Relaxed point defects in GaLaSe2 (R-3m)

Each is one defect in a periodic cell, named by the atoms that it adds and removes. Nearby atoms may have rearranged, and its site needn't be the most stable one. Unless it was free, the lattice is the bulk crystal's, which may come from another functional.

La in place of one Ga atom (Ga22La24Se46, charge +2), relaxed in r2SCAN+rVV10:
92
Lattice="0 2.506 14.2567 13.0217 -2.506 7.1283 10.8514 11.2771 0" pbc="T T T"
Se 2.093 1.188 1.814
Se 10.841 8.864 1.841
Se 8.668 5.01 1.869
La 4.343 2.498 3.511
La 8.674 2.5 3.544
La 10.848 6.246 3.509
La 6.505 6.255 3.561
La 13.037 10 3.642
Se 4.341 0.022 5.209
Se 8.698 -0.015 5.205
Se 6.473 3.723 5.201
Se 10.831 3.779 5.211
Se 8.706 7.479 5.212
Se 12.984 7.477 5.215
Se 17.358 7.513 5.252
Se 10.845 11.267 5.251
Ga 2.192 1.246 7.116
Ga 6.512 1.25 7.107
Ga 10.797 1.333 7.128
Ga 15.251 1.33 7.12
Ga 4.366 5.003 7.097
Ga 8.682 5.01 7.126
Ga 13.01 5.001 7.142
Ga 17.362 4.995 7.14
Ga 10.841 8.731 7.124
Ga 15.188 8.753 7.144
Ga 19.422 8.759 7.126
Se 10.921 -1.312 8.936
Se 4.359 2.461 9.025
Se 8.694 2.505 8.998
Se 13.024 2.481 9.024
Se 17.362 2.509 9.002
Se 6.518 6.265 9.006
Se 10.851 6.254 9.007
Se 15.197 6.263 9.014
Se 19.545 6.269 9.039
Se 8.657 10.033 9.038
Se 13.052 10.031 9.035
Se 17.338 10.019 9.024
La 2.195 3.756 10.6
La 10.85 11.241 10.616
La 8.676 -0.003 10.657
La 6.519 3.757 10.674
La 10.86 3.757 10.685
La 15.188 3.753 10.685
La 8.686 7.501 10.686
La 13.016 7.496 10.682
La 17.355 7.498 10.697
La 15.199 11.261 10.711
La 13.024 0.013 10.758
La 21.678 7.496 10.774
Se 6.538 1.236 12.347
Se 10.821 1.225 12.336
Se 15.219 1.221 12.334
Se 4.33 4.983 12.333
Se 10.852 8.77 12.342
Se 19.514 8.797 12.345
Se 8.68 4.988 12.356
Se 13.021 4.998 12.363
Se 17.356 4.989 12.365
Se 6.515 8.743 12.373
Se 15.176 8.753 12.374
Se 12.955 12.566 12.431
Ga 4.458 2.495 14.24
Ga 8.686 2.501 14.237
Ga 6.513 6.239 14.228
Ga 10.859 6.247 14.225
Ga 15.196 6.241 14.244
Ga 13.084 9.911 14.248
Ga 21.683 10.015 14.248
La 10.853 13.766 14.249
Ga 13.029 2.519 14.25
Ga 19.516 6.253 14.276
Ga 8.61 9.917 14.259
Ga 17.362 10.009 14.269
Se 13.03 -0.013 16.122
Se 6.518 3.738 16.122
Se 10.888 3.773 16.158
Se 15.17 3.774 16.16
Se 13.047 7.477 16.161
Se 17.4 7.53 16.171
Se 19.531 11.235 16.166
Se 15.178 11.267 16.168
La 10.839 1.252 17.733
La 17.372 5 17.812
La 15.202 8.756 17.831
La 17.36 12.518 17.817
La 13.026 5.007 17.858
La 19.531 8.753 17.86
Se 13.031 2.393 19.541
Se 15.203 6.244 19.503
Se 21.78 10.065 19.555
